Relaxed surfaces of Zr3SiC (Cmcm)

Miller indices refer to the conventional cell with roughly a = 3.5 Å, b = 11.3 Å, c = 8.9 Å. A slab's termination, or an adsorbate's site, needn't be the most stable one. Unless it was free, the lattice is the bulk crystal's, which may come from another functional.

A (001) slab (2 C, 2 Si and 6 Zr atoms), relaxed in RPBE with the first 5 atoms held:
10
Lattice="3.5015 0 0 1.7508 5.6486 0 0 0 22.1095" pbc="T T F"
Zr 3.502 4.166 6.338
C 1.751 5.601 6.608
Zr 1.751 1.428 7.201
Si 3.502 2.837 8.922
Zr 1.751 4.996 8.922
Zr 1.751 1.484 10.653
C 3.502 0.027 11.128
Zr 3.502 4.152 11.622
Zr 3.502 0.66 13.238
Si 1.751 2.744 13.27

A (001) slab (2 C, 2 Si and 6 Zr atoms), relaxed in RPBE with the first 5 atoms held:
10
Lattice="3.5015 0 0 1.7508 5.6486 0 0 0 22.1095" pbc="T T F"
Si 1.751 2.759 6.329
Zr 3.502 0.661 6.359
Zr 3.502 4.17 8.016
C 0 0 8.469
Zr 1.751 1.479 8.922
Si 3.502 2.832 10.699
Zr 1.751 4.974 10.663
Zr 1.751 1.407 12.395
C 1.751 5.579 12.983
Zr 3.502 4.148 13.263

A (001) slab with H added as an adsorbate (4 C, 1 H, 4 Si and 12 Zr atoms), relaxed in RPBE with the first 10 atoms held:
21
Lattice="1.7508 5.6486 0 -7.0031 0 0 0 0 22.1095" pbc="T T F"
Si -5.252 2.759 6.329
Si -1.751 2.759 6.329
Zr -3.502 0.661 6.359
Zr 0 0.661 6.359
Zr -3.502 4.17 8.016
Zr 0 4.17 8.016
C -3.502 0 8.469
C 0 0 8.469
Zr -5.252 1.479 8.922
Zr -1.751 1.479 8.922
Si -3.512 2.827 10.703
Si 0.009 2.822 10.702
Zr -5.26 4.986 10.656
Zr -1.743 4.967 10.671
Zr -1.763 1.414 12.385
Zr -5.244 1.436 12.482
C -5.258 5.612 12.957
C -1.742 5.603 13.001
Zr -3.54 4.147 13.236
Zr 0.035 4.155 13.258
H -5.247 2.982 13.937

A (001) slab with H added as an adsorbate (4 C, 1 H, 4 Si and 12 Zr atoms), relaxed in RPBE with the first 10 atoms held:
21
Lattice="1.7508 5.6486 0 -7.0031 0 0 0 0 22.1095" pbc="T T F"
Zr -3.502 4.166 6.338
Zr 0 4.166 6.338
C -5.252 5.601 6.608
C -1.751 5.601 6.608
Zr -5.252 1.428 7.201
Zr -1.751 1.428 7.201
Si -3.502 2.837 8.922
Si 0 2.837 8.922
Zr -5.252 4.996 8.922
Zr -1.751 4.996 8.922
Zr -1.752 1.494 10.63
Zr -5.252 1.487 10.653
C -3.492 0.031 11.13
C -0.009 0.044 11.131
Zr -3.505 4.163 11.612
Zr 0.008 4.159 11.675
Zr -3.495 0.638 13.244
Zr -0.005 0.696 13.242
Si -5.204 2.726 13.249
Si -1.792 2.711 13.227
H 0.017 5.188 13.521
